Relaxed structures from a DFT study of a Ga dangling bond (backed by three N) near the interface of SiO2 on the polar faces of GaN

They can include metastable forms and reference structures, such as a clean host or a free molecule. Learned potentials proposed many of the starting structures, and made any amorphous part.

A reaction's end (FGa79H7N75O73Si33), relaxed in r2SCAN:
268
Lattice="11.4786 0 0 -0.4415 11.4701 0 0.483 -0.349 25.1699" pbc="T T T"
N 2.296 8.864 0.435
N 8.454 7.214 0.509
N 4.588 11.125 0.602
N 9.375 4.194 0.699
N 6.243 4.893 0.744
N 3.216 5.747 0.715
N 0.112 6.493 0.713
N 5.405 8.023 0.685
N 1.883 0.475 0.845
N 1.003 3.481 0.847
N 10.703 9.575 0.825
N 7.715 10.365 0.842
N 10.308 1.2 0.905
N 7.191 1.937 0.896
N 4.104 2.734 0.964
Ga 4.066 9.36 1.217
Ga 3.712 0.894 1.349
Ga 8.008 5.444 1.267
Ga 1.873 7.075 1.263
Ga 10.247 7.747 1.253
Ga 7.193 8.559 1.324
Ga 1.022 10.103 1.318
Ga 6.752 0.124 1.384
Ga 8.971 2.443 1.436
Ga 2.756 4.008 1.435
Ga 11.116 4.752 1.36
Ga 4.991 6.214 1.371
Ga 0.557 1.716 1.499
Ga 5.873 3.197 1.523
Ga 9.448 10.9 1.493
N 1.891 7.056 3.247
N 10.244 7.784 3.243
N 4.084 9.326 3.218
N 6.745 0.128 3.344
N 3.672 0.899 3.33
N 11.14 4.732 3.318
N 8.052 5.504 3.256
N 4.979 6.265 3.312
N 7.183 8.545 3.278
N 1.014 10.079 3.28
N 0.576 1.686 3.419
N 8.945 2.446 3.388
N 5.861 3.199 3.437
N 2.759 3.986 3.368
N 9.411 10.854 3.417
Ga 3.208 5.779 3.946
Ga 0.113 6.531 3.902
Ga 8.5 7.269 3.936
Ga 5.407 8.058 3.921
Ga 2.341 8.824 3.929
Ga 10.735 9.548 3.946
Ga 1.905 0.385 3.965
Ga 10.282 1.178 4.024
Ga 7.184 1.908 4.008
Ga 4.076 2.688 4.001
Ga 0.992 3.483 3.996
Ga 9.368 4.248 3.962
Ga 6.308 5.005 3.979
Ga 7.629 10.323 3.97
Ga 4.537 11.087 3.959
N 1.889 0.384 5.92
N 7.168 1.918 5.945
N 0.992 3.465 5.928
N 9.365 4.248 5.913
N 6.298 5.006 5.927
N 3.223 5.766 5.893
N 0.121 6.526 5.876
N 8.499 7.28 5.899
N 5.42 8.054 5.894
N 2.344 8.832 5.892
N 10.742 9.56 5.9
N 7.63 10.326 5.927
N 4.54 11.093 5.924
N 10.281 1.165 5.971
N 4.071 2.696 5.952
Ga 8.934 2.454 6.536
Ga 11.143 4.735 6.53
Ga 1.9 7.041 6.504
Ga 10.264 7.793 6.537
Ga 9.409 10.821 6.547
Ga 6.75 0.13 6.569
Ga 3.646 0.895 6.557
Ga 0.589 1.675 6.567
Ga 5.852 3.219 6.554
Ga 2.744 3.997 6.556
Ga 8.048 5.512 6.59
Ga 4.978 6.275 6.57
Ga 7.182 8.549 6.57
Ga 4.106 9.313 6.572
Ga 1.009 10.083 6.575
N 1.925 7.044 8.432
N 6.76 0.135 8.526
N 3.639 0.898 8.51
N 0.603 1.666 8.524
N 8.917 2.45 8.464
N 5.839 3.225 8.502
N 2.714 4.008 8.498
N 11.138 4.714 8.473
N 4.984 6.271 8.535
N 10.258 7.796 8.492
N 7.193 8.554 8.537
N 4.123 9.313 8.548
N 9.431 10.807 8.497
N 8.028 5.507 8.554
N 1.011 10.089 8.554
Ga 10.264 1.17 9.018
Ga 0.155 6.519 9.002
Ga 7.161 1.945 9.131
Ga 4.045 2.726 9.064
Ga 9.369 4.218 9.124
Ga 2.33 8.793 9.143
Ga 4.542 11.129 9.128
Ga 1.903 0.393 9.231
Ga 0.972 3.457 9.187
Ga 6.26 4.982 9.235
Ga 3.21 5.77 9.177
Ga 8.508 7.281 9.202
Ga 5.456 8.025 9.207
Ga 10.742 9.54 9.212
Ga 7.67 10.338 9.17
N 10.229 1.181 10.895
N 3.982 2.756 10.95
N 0.222 6.52 10.867
N 7.122 1.954 11.08
N 9.354 4.202 11.059
N 3.224 5.763 11.102
N 2.369 8.796 11.092
N 7.737 10.365 11.119
N 4.533 11.148 11.113
N 0.897 3.428 11.213
N 6.211 4.952 11.247
N 8.504 7.265 11.181
N 5.481 8.048 11.231
N 1.925 0.402 11.29
N 10.787 9.483 11.257
Ga 4.124 9.338 11.484
Ga 11.099 4.841 11.603
Ga 6.798 0.158 11.704
Ga 3.744 1.043 11.739
Ga 0.429 1.57 11.712
Ga 8.919 2.417 11.665
Ga 5.717 3.116 11.723
Ga 10.345 7.589 11.682
Ga 9.535 10.906 11.684
Ga 2.714 3.996 11.793
Ga 8.014 5.44 11.765
Ga 1.891 6.996 11.782
Ga 7.269 8.617 11.891
Ga 1.093 10.029 11.926
Ga 4.914 6.263 11.951
O 10.616 6.039 13.05
O 10.968 0.339 13.19
O 4.885 2.04 13.206
H 2.729 3.941 13.319
H 1.683 6.93 13.291
O 8.943 2.004 13.431
O 6.655 -0.143 13.45
O 8.178 5.244 13.548
O 7.397 8.947 13.683
O 1.48 9.754 13.669
O 4.813 6.359 13.787
Si 9.583 5.592 14.241
Si 9.829 0.943 14.255
Si 7.081 10.369 14.405
O 8.508 11.131 14.747
Si 4.973 2.413 14.808
O 6.068 3.624 14.881
O 3.168 8.062 14.93
O 10.135 4.295 15.009
Si 2.388 9.486 14.958
O 3.561 10.624 14.961
Si 3.97 6.673 15.122
O 9.501 6.895 15.19
O 3.523 2.913 15.328
O 2.812 5.491 15.322
O 10.583 1.706 15.464
H 1.402 6.322 15.563
O 5.431 1.192 15.748
O 0.989 3.505 15.677
O 6.114 10.243 15.715
F 0.569 6.677 15.825
Si 10.894 3.228 15.946
Si 2.502 3.999 15.937
O 7.342 5.833 16.037
Si 4.744 11.071 15.983
Si 6.783 4.297 16.175
O 1.548 9.586 16.32
Si 8.481 6.961 16.419
O 4.798 6.761 16.543
O 7.919 3.287 16.713
O 8.148 8.533 16.68
O 10.493 9.854 16.857
O 5.627 4.416 17.315
O 10.369 3.344 17.49
O 2.641 4.116 17.515
Si 0.491 9.599 17.514
Si 9.014 9.648 17.497
O 4.24 10.796 17.494
O 8.117 10.985 17.688
O 9.118 6.468 17.827
Si 5.287 5.913 17.866
Si 8.836 3.201 18.059
O 0.533 8.209 18.358
O 0.893 10.829 18.516
O 6.617 6.421 18.688
O 8.581 1.823 18.846
Si 2.753 4.867 18.926
O 4.076 5.811 18.925
Si 4.881 -0.179 19.025
Si 8.014 0.32 19.003
Si 8.161 5.977 19.045
O 9.366 9.193 19.018
O 6.421 0.282 19.148
O 8.379 4.369 19.094
O 1.466 5.806 19.196
O 3.986 1.155 19.276
Si 1.01 7.303 19.611
O 2.899 3.652 19.959
O 4.034 10.048 20.011
Si 1.19 -0.138 20.056
O 1.648 1.396 20.302
Si 3.126 2.095 20.291
O 2.305 8.018 20.264
O 8.144 11.075 20.349
O 8.628 6.634 20.436
Si 9.431 10.103 20.366
O 10.69 11.107 20.484
O 11.258 7.127 20.674
Si 2.88 9.371 20.944
O 1.672 10.442 21.036
Si 9.788 7.366 21.299
O 9.498 8.951 21.484
O 3.969 2.195 21.664
O 5.353 0.039 22.329
O 3.253 8.951 22.477
Si 4.836 1.476 22.803
O 9.662 6.75 22.82
O 5.739 8.96 23.402
O 4.918 4.47 23.505
O 11.063 4.59 23.54
O 1.125 7.652 23.503
O 6.05 2.238 23.573
O 9.775 2.23 23.616
O 8.363 4.418 23.63
O 2.325 5.045 23.556
O 1.119 1.198 23.728
O 6.974 6.564 23.652
O 7.788 -0.244 23.8
O 4.276 6.913 23.796
O 8.324 8.638 23.827
Si 2.287 8.711 23.778
Ga 5.601 10.7 23.776
O 9.913 10.655 23.823
O 3.698 1.034 23.944
Ga 0.76 5.903 23.921
Si 8.529 7.051 23.937
O 1.629 10.206 23.87
Si 9.79 3.77 24.044
Ga 6.603 4.007 23.964
Ga 10.854 0.897 24.1
Si 3.775 5.385 24.087
Si 5.735 7.561 24.084
Si 8.446 10.172 24.24
Si 2.308 0.284 24.254
H 7.645 1.555 25.04
H 1.496 3.077 24.993
H 11.132 9.348 24.978
H 4.666 2.409 25.119

A reaction's end (FGa79H7N75O73Si33), relaxed in r2SCAN:
268
Lattice="11.4786 0 0 -0.4415 11.4701 0 0.483 -0.349 25.1699" pbc="T T T"
N 2.296 8.876 0.433
N 8.456 7.234 0.517
N 4.591 11.14 0.594
N 9.375 4.213 0.697
N 6.246 4.913 0.741
N 3.218 5.764 0.716
N 0.111 6.509 0.713
N 5.409 8.041 0.684
N 1.884 0.491 0.844
N 1.006 3.502 0.845
N 10.706 9.593 0.822
N 7.718 10.381 0.833
N 10.31 1.219 0.901
N 7.191 1.956 0.888
N 4.105 2.757 0.961
Ga 4.068 9.377 1.213
Ga 3.717 0.915 1.339
Ga 8.009 5.463 1.269
Ga 1.873 7.09 1.262
Ga 10.25 7.766 1.254
Ga 7.193 8.579 1.326
Ga 1.024 10.12 1.317
Ga 6.755 0.143 1.374
Ga 8.971 2.462 1.43
Ga 2.758 4.029 1.438
Ga 11.116 4.769 1.359
Ga 4.993 6.233 1.371
Ga 0.56 1.737 1.493
Ga 5.876 3.218 1.52
Ga 9.45 10.919 1.486
N 1.891 7.078 3.244
N 10.246 7.809 3.242
N 4.085 9.35 3.214
N 6.746 0.156 3.334
N 3.678 0.926 3.32
N 11.141 4.758 3.317
N 8.054 5.53 3.257
N 4.979 6.289 3.312
N 7.183 8.57 3.276
N 1.018 10.103 3.277
N 0.58 1.716 3.412
N 8.945 2.475 3.382
N 5.864 3.227 3.433
N 2.762 4.014 3.371
N 9.411 10.88 3.409
Ga 0.115 6.557 3.902
Ga 8.502 7.296 3.936
Ga 5.407 8.083 3.92
Ga 2.344 8.844 3.926
Ga 10.736 9.575 3.94
Ga 1.911 0.414 3.95
Ga 10.283 1.208 4.01
Ga 7.185 1.935 4.004
Ga 4.081 2.714 3.997
Ga 0.993 3.512 3.997
Ga 9.371 4.276 3.962
Ga 6.31 5.032 3.98
Ga 3.209 5.808 3.952
Ga 7.627 10.351 3.96
Ga 4.539 11.113 3.952
N 1.899 0.422 5.9
N 7.17 1.951 5.941
N 4.08 2.73 5.948
N 0.993 3.503 5.93
N 9.371 4.284 5.915
N 6.301 5.039 5.928
N 3.221 5.804 5.902
N 0.122 6.558 5.873
N 8.501 7.315 5.899
N 5.418 8.083 5.892
N 2.348 8.851 5.889
N 10.743 9.595 5.892
N 7.624 10.36 5.912
N 4.541 11.122 5.917
N 10.281 1.206 5.952
Ga 3.652 0.93 6.549
Ga 0.592 1.704 6.546
Ga 8.935 2.491 6.53
Ga 2.753 4.029 6.549
Ga 11.146 4.776 6.541
Ga 1.889 7.068 6.524
Ga 10.27 7.825 6.535
Ga 1.022 10.12 6.545
Ga 9.403 10.863 6.519
Ga 6.749 0.165 6.565
Ga 5.86 3.254 6.558
Ga 8.051 5.546 6.591
Ga 4.98 6.306 6.575
Ga 7.18 8.586 6.56
Ga 4.106 9.344 6.568
N 6.759 0.178 8.524
N 3.653 0.942 8.502
N 0.607 1.695 8.498
N 8.918 2.497 8.458
N 5.855 3.269 8.51
N 2.73 4.043 8.488
N 11.144 4.761 8.492
N 4.985 6.303 8.545
N 1.895 7.069 8.466
N 10.264 7.843 8.487
N 7.182 8.6 8.523
N 4.118 9.348 8.545
N 1.037 10.138 8.506
N 9.414 10.867 8.459
N 8.037 5.547 8.556
Ga 10.265 1.218 8.998
Ga 7.17 1.984 9.14
Ga 4.062 2.766 9.062
Ga 9.374 4.254 9.13
Ga 0.124 6.563 9.078
Ga 2.323 8.831 9.133
Ga 10.754 9.624 9.132
Ga 4.545 11.163 9.127
Ga 1.917 0.432 9.207
Ga 0.989 3.482 9.152
Ga 3.208 5.804 9.181
Ga 8.503 7.335 9.181
Ga 5.45 8.063 9.208
Ga 7.668 10.38 9.158
Ga 6.275 5.025 9.251
N 10.234 1.25 10.877
N 4.014 2.805 10.948
N 0.117 6.567 10.987
N 7.138 1.992 11.095
N 0.934 3.438 11.146
N 9.371 4.236 11.077
N 3.205 5.803 11.11
N 8.491 7.342 11.136
N 2.345 8.824 11.086
N 10.814 9.645 11.087
N 7.735 10.409 11.11
N 4.535 11.179 11.116
N 5.457 8.083 11.228
N 1.952 0.448 11.264
N 6.254 5.006 11.287
Ga 4.1 9.373 11.489
Ga 11.133 4.802 11.576
Ga 10.296 7.855 11.64
Ga 9.538 10.968 11.631
Ga 6.799 0.193 11.714
Ga 3.76 1.089 11.736
Ga 0.452 1.598 11.664
Ga 8.931 2.445 11.692
Ga 5.74 3.162 11.737
Ga 2.722 4.021 11.781
Ga 8.076 5.533 11.757
Ga 1.862 7.044 11.774
Ga 7.249 8.656 11.877
Ga 1.072 10.089 11.901
Ga 4.909 6.297 11.961
O 11.002 0.307 13.146
O 4.892 2.073 13.207
H 2.682 3.956 13.306
H 1.674 6.925 13.306
F 10.492 7.982 13.395
O 6.671 -0.077 13.467
O 9.024 1.983 13.451
O 11.207 5.31 13.471
O 8.527 5.431 13.497
H 0.394 6.029 13.594
O 1.554 9.801 13.618
O 7.281 8.948 13.671
O 4.785 6.299 13.792
Si 9.884 0.874 14.249
Si 9.807 5.374 14.42
Si 7.067 10.38 14.396
O 8.533 11.073 14.709
Si 4.97 2.433 14.815
O 6.131 3.594 14.895
O 3.195 8.06 14.885
Si 2.418 9.486 14.922
O 3.584 10.624 14.959
Si 3.933 6.64 15.124
O 9.91 3.991 15.208
O 3.508 2.948 15.293
O 2.763 5.497 15.341
O 10.669 1.525 15.51
O 9.908 6.583 15.479
O 0.931 3.5 15.744
O 6.134 10.281 15.734
O 5.393 1.21 15.77
Si 2.467 4.013 15.933
O 7.523 5.712 16.045
Si 4.746 11.082 15.994
Si 10.885 3.037 16.062
Si 6.846 4.22 16.218
O 1.553 9.53 16.276
O 4.816 6.73 16.525
Si 8.678 6.801 16.502
O 8.314 8.384 16.629
O 7.878 3.143 16.832
O 10.531 9.857 16.878
O 5.653 4.4 17.304
O 2.668 4.062 17.511
Si 0.532 9.568 17.501
Si 9.059 9.558 17.489
O 4.215 10.777 17.49
O 10.365 3.135 17.612
O 8.111 10.859 17.704
Si 5.298 5.888 17.854
O 9.176 6.368 17.975
Si 8.815 3.069 18.161
O 0.557 8.15 18.312
O 0.97 10.774 18.513
O 6.635 6.362 18.695
O 8.561 1.693 18.944
Si 2.767 4.828 18.91
O 4.085 5.781 18.912
Si 4.859 -0.228 19.029
Si 8.001 0.184 19.029
O 9.399 9.087 19.011
Si 8.149 5.88 19.128
O 6.412 0.168 19.162
O 8.361 4.267 19.172
O 1.473 5.764 19.16
O 4.003 1.128 19.292
Si 1.001 7.249 19.59
Si 1.196 -0.177 20.042
O 2.897 3.624 19.956
O 3.989 10.002 20.005
O 1.654 1.356 20.293
Si 3.128 2.068 20.292
O 2.27 7.974 20.279
Si 9.455 10.015 20.348
O 8.125 10.921 20.365
O 10.679 11.069 20.407
O 8.591 6.551 20.525
O 11.24 7.036 20.637
Si 2.847 9.33 20.951
O 1.636 10.398 21.054
Si 9.798 7.296 21.316
O 9.563 8.89 21.484
O 3.958 2.189 21.67
O 5.35 0.041 22.324
O 3.245 8.93 22.48
Si 4.84 1.48 22.803
O 9.694 6.735 22.859
O 5.747 8.968 23.394
O 4.915 4.471 23.51
O 11.079 4.579 23.54
O 1.109 7.666 23.509
O 6.056 2.245 23.564
O 9.772 2.237 23.618
O 8.365 4.421 23.624
O 2.327 5.068 23.556
O 1.125 1.21 23.723
O 6.987 6.576 23.657
O 7.791 -0.234 23.792
O 4.291 6.918 23.795
Si 2.279 8.717 23.785
O 8.341 8.65 23.812
Ga 5.606 10.706 23.769
O 9.918 10.67 23.813
Ga 0.755 5.913 23.922
Si 8.541 7.066 23.948
O 1.638 10.219 23.869
O 3.707 1.042 23.951
Si 9.792 3.778 24.042
Ga 6.606 4.016 23.961
Ga 10.86 0.911 24.097
Si 3.778 5.397 24.088
Si 5.745 7.572 24.083
Si 8.451 10.185 24.23
Si 2.313 0.297 24.254
H 7.646 1.577 25.032
H 1.5 3.104 24.99
H 11.136 9.362 24.974
H 4.664 2.438 25.115

A reaction's end (FGa79H5N75O73Si33), relaxed in r2SCAN:
266
Lattice="11.4786 0 0 -0.4415 11.4701 0 0.483 -0.349 25.1699" pbc="T T T"
N 2.297 8.857 0.435
N 8.454 7.211 0.51
N 4.588 11.121 0.603
N 9.374 4.19 0.7
N 6.243 4.889 0.745
N 3.216 5.742 0.716
N 0.111 6.489 0.715
N 5.405 8.019 0.686
N 1.881 0.469 0.847
N 1.003 3.477 0.848
N 10.703 9.571 0.826
N 7.715 10.362 0.843
N 10.308 1.196 0.905
N 7.19 1.933 0.897
N 4.103 2.731 0.966
Ga 4.066 9.355 1.217
Ga 3.711 0.891 1.347
Ga 8.008 5.441 1.267
Ga 1.873 7.071 1.263
Ga 10.247 7.743 1.254
Ga 7.192 8.556 1.324
Ga 1.022 10.097 1.317
Ga 6.752 0.121 1.385
Ga 8.97 2.439 1.436
Ga 2.756 4.005 1.436
Ga 11.115 4.748 1.36
Ga 4.991 6.21 1.371
Ga 0.557 1.711 1.499
Ga 5.873 3.194 1.524
Ga 9.448 10.897 1.493
N 1.889 7.052 3.248
N 10.242 7.781 3.244
N 4.082 9.323 3.219
N 6.744 0.126 3.345
N 3.67 0.896 3.329
N 11.138 4.729 3.319
N 8.051 5.501 3.256
N 4.978 6.261 3.313
N 7.181 8.542 3.278
N 1.013 10.076 3.28
N 0.575 1.683 3.42
N 8.943 2.443 3.389
N 5.86 3.196 3.438
N 2.758 3.984 3.369
N 9.409 10.851 3.417
Ga 3.207 5.777 3.947
Ga 0.111 6.528 3.903
Ga 8.498 7.266 3.935
Ga 5.405 8.055 3.92
Ga 2.34 8.821 3.929
Ga 10.734 9.546 3.945
Ga 1.904 0.383 3.964
Ga 10.28 1.175 4.025
Ga 7.182 1.905 4.01
Ga 4.075 2.684 4
Ga 0.991 3.48 3.996
Ga 9.366 4.245 3.962
Ga 6.307 5.002 3.979
Ga 7.627 10.321 3.971
Ga 4.535 11.085 3.958
N 1.887 0.383 5.919
N 7.165 1.916 5.946
N 0.989 3.463 5.928
N 9.362 4.246 5.913
N 6.297 5.003 5.927
N 3.221 5.764 5.896
N 0.118 6.523 5.878
N 8.495 7.278 5.899
N 5.418 8.052 5.893
N 2.342 8.83 5.894
N 10.739 9.559 5.899
N 7.627 10.324 5.927
N 4.537 11.092 5.923
N 10.278 1.164 5.972
N 4.069 2.694 5.951
Ga 8.931 2.453 6.539
Ga 11.139 4.731 6.529
Ga 1.898 7.039 6.504
Ga 10.26 7.793 6.534
Ga 9.406 10.82 6.547
Ga 6.747 0.129 6.57
Ga 3.644 0.893 6.557
Ga 0.587 1.674 6.568
Ga 5.849 3.217 6.557
Ga 2.742 3.993 6.554
Ga 8.046 5.51 6.592
Ga 4.978 6.274 6.568
Ga 7.179 8.548 6.57
Ga 4.106 9.313 6.569
Ga 1.005 10.083 6.572
N 1.922 7.041 8.438
N 6.756 0.135 8.528
N 3.636 0.897 8.51
N 0.599 1.667 8.526
N 8.913 2.449 8.467
N 5.836 3.225 8.505
N 2.711 4.003 8.496
N 11.132 4.709 8.474
N 4.987 6.271 8.533
N 10.251 7.797 8.488
N 7.188 8.554 8.536
N 4.122 9.314 8.544
N 9.428 10.807 8.498
N 8.026 5.506 8.556
N 1.005 10.092 8.552
Ga 10.261 1.17 9.019
Ga 0.141 6.516 8.987
Ga 7.156 1.945 9.135
Ga 4.043 2.722 9.071
Ga 9.363 4.216 9.132
Ga 2.331 8.804 9.125
Ga 4.539 11.129 9.132
Ga 1.9 0.396 9.233
Ga 0.969 3.457 9.191
Ga 6.259 4.98 9.242
Ga 3.219 5.759 9.163
Ga 8.501 7.281 9.201
Ga 5.452 8.025 9.21
Ga 10.738 9.538 9.213
Ga 7.666 10.338 9.171
N 10.225 1.181 10.896
N 0.201 6.518 10.855
N 3.977 2.757 10.955
N 7.116 1.953 11.083
N 9.347 4.202 11.07
N 3.233 5.753 11.094
N 2.367 8.809 11.084
N 7.733 10.364 11.118
N 4.526 11.149 11.117
N 0.893 3.431 11.219
N 8.495 7.268 11.176
N 5.475 8.049 11.233
N 1.921 0.405 11.288
N 6.207 4.952 11.252
N 10.784 9.48 11.257
Ga 4.124 9.341 11.499
Ga 11.094 4.839 11.615
Ga 1.895 7.004 11.623
Ga 6.794 0.158 11.706
Ga 0.425 1.571 11.713
Ga 8.913 2.413 11.669
Ga 5.712 3.116 11.734
Ga 10.333 7.589 11.691
Ga 9.53 10.904 11.683
Ga 3.741 1.046 11.754
Ga 2.71 3.994 11.811
Ga 8.008 5.446 11.774
Ga 7.264 8.617 11.893
Ga 1.084 10.038 11.93
Ga 4.915 6.264 11.972
O 10.567 6.051 13.026
O 10.963 0.326 13.187
O 4.881 2.04 13.214
H 2.741 3.944 13.334
O 6.648 -0.161 13.447
O 8.936 1.987 13.431
F 1.623 6.845 13.357
O 8.148 5.301 13.568
O 7.409 8.941 13.685
O 1.523 9.783 13.654
O 4.81 6.366 13.79
Si 9.577 5.581 14.24
Si 9.828 0.931 14.257
Si 7.077 10.36 14.409
Si 4.964 2.427 14.819
O 8.505 11.123 14.753
O 6.062 3.641 14.87
O 10.134 4.248 14.939
O 3.268 8.133 14.948
Si 2.419 9.505 14.951
O 3.543 10.693 14.979
Si 3.961 6.686 15.132
O 3.513 2.908 15.341
O 9.62 6.829 15.27
O 2.871 5.494 15.388
O 10.596 1.689 15.459
O 0.987 3.531 15.66
O 6.107 10.245 15.716
O 5.46 1.215 15.756
Si 10.903 3.22 15.918
Si 2.504 4.026 15.945
O 7.39 5.827 16.044
Si 4.749 11.096 15.989
Si 6.785 4.304 16.165
O 1.537 9.556 16.294
Si 8.528 6.944 16.444
O 4.843 6.794 16.536
O 7.91 3.278 16.699
O 8.19 8.521 16.657
O 10.505 9.874 16.859
O 5.633 4.432 17.304
O 10.362 3.366 17.456
O 2.602 4.065 17.539
Si 0.503 9.589 17.505
Si 9.025 9.648 17.491
O 4.25 10.814 17.501
O 8.112 10.971 17.682
Si 5.287 5.93 17.852
O 9.132 6.477 17.871
Si 8.835 3.2 18.038
O 0.527 8.168 18.305
O 0.926 10.793 18.526
O 6.614 6.419 18.697
O 8.603 1.817 18.823
Si 2.749 4.857 18.92
O 4.062 5.815 18.894
Si 4.892 -0.17 19.032
Si 8.023 0.32 18.995
O 9.376 9.189 19.012
O 8.373 4.359 19.084
Si 8.151 5.968 19.063
O 6.433 0.291 19.157
O 1.465 5.801 19.203
O 4 1.164 19.288
Si 1.002 7.301 19.594
O 2.918 3.667 19.982
O 4.044 10.051 20.011
Si 1.206 -0.138 20.054
O 2.28 8.05 20.239
O 1.647 1.406 20.275
Si 3.129 2.103 20.293
O 8.161 11.08 20.341
Si 9.441 10.1 20.36
O 8.615 6.615 20.461
O 10.707 11.094 20.477
O 11.246 7.137 20.656
Si 2.883 9.38 20.939
O 1.696 10.474 21.054
Si 9.783 7.363 21.3
O 9.489 8.949 21.48
O 3.953 2.186 21.679
O 5.352 0.034 22.331
O 3.251 8.935 22.468
Si 4.833 1.47 22.807
O 9.67 6.753 22.826
O 5.735 8.957 23.404
O 4.918 4.466 23.507
O 11.063 4.585 23.54
O 1.125 7.646 23.502
O 6.048 2.233 23.575
O 9.775 2.225 23.616
O 8.363 4.413 23.629
O 2.325 5.04 23.56
O 1.121 1.191 23.727
O 6.976 6.561 23.652
O 7.788 -0.247 23.801
O 4.277 6.908 23.797
O 8.322 8.635 23.828
Si 2.29 8.702 23.773
Ga 5.601 10.696 23.778
O 9.913 10.651 23.823
Ga 0.759 5.898 23.922
Si 8.531 7.05 23.938
O 1.636 10.198 23.87
O 3.702 1.025 23.954
Si 9.79 3.765 24.044
Ga 6.604 4.002 23.964
Ga 10.856 0.893 24.1
Si 3.775 5.381 24.088
Si 5.736 7.556 24.084
Si 8.446 10.169 24.241
Si 2.309 0.277 24.255
H 7.644 1.551 25.04
H 1.496 3.075 24.994
H 11.131 9.343 24.979
H 4.665 2.408 25.121
